Relaxed crystal structures

MnCuAs (Pnma), relaxed in r2SCAN+rVV10:
{"group": "Pnma", "cell": {"a": 6.514, "b": 3.824, "c": 7.196}, "sites": [["Mn", "4c", 0.0392, 0.25, 0.6769], ["Cu", "4c", 0.119, 0.25, 0.0565], ["As", "4c", 0.2422, 0.25, 0.3745]]}

MnBeAs (P4/nmm), relaxed in r2SCAN+rVV10:
{"group": "P4/nmm", "origin": 2, "cell": {"a": 3.598, "c": 6.455}, "sites": [["Be", "2a", 0.75, 0.25, 0], ["Mn", "2c", 0.25, 0.25, 0.6226], ["As", "2c", 0.25, 0.25, 0.226]]}

TiFeAs (P4/nmm), relaxed in r2SCAN+rVV10:
{"group": "P4/nmm", "origin": 2, "cell": {"a": 3.592, "c": 6.599}, "sites": [["Fe", "2a", 0.75, 0.25, 0], ["Ti", "2c", 0.25, 0.25, 0.6518], ["As", "2c", 0.25, 0.25, 0.2619]]}

TiOsAs (P4/nmm), relaxed in r2SCAN+rVV10:
{"group": "P4/nmm", "origin": 2, "cell": {"a": 3.887, "c": 6.194}, "sites": [["Os", "2a", 0.75, 0.25, 0], ["Ti", "2c", 0.25, 0.25, 0.6926], ["As", "2c", 0.25, 0.25, 0.2745]]}

TiBeAs (P4/nmm), relaxed in r2SCAN+rVV10:
{"group": "P4/nmm", "origin": 2, "cell": {"a": 3.53, "c": 6.491}, "sites": [["Be", "2a", 0.75, 0.25, 0], ["Ti", "2c", 0.25, 0.25, 0.6626], ["As", "2c", 0.25, 0.25, 0.2667]]}
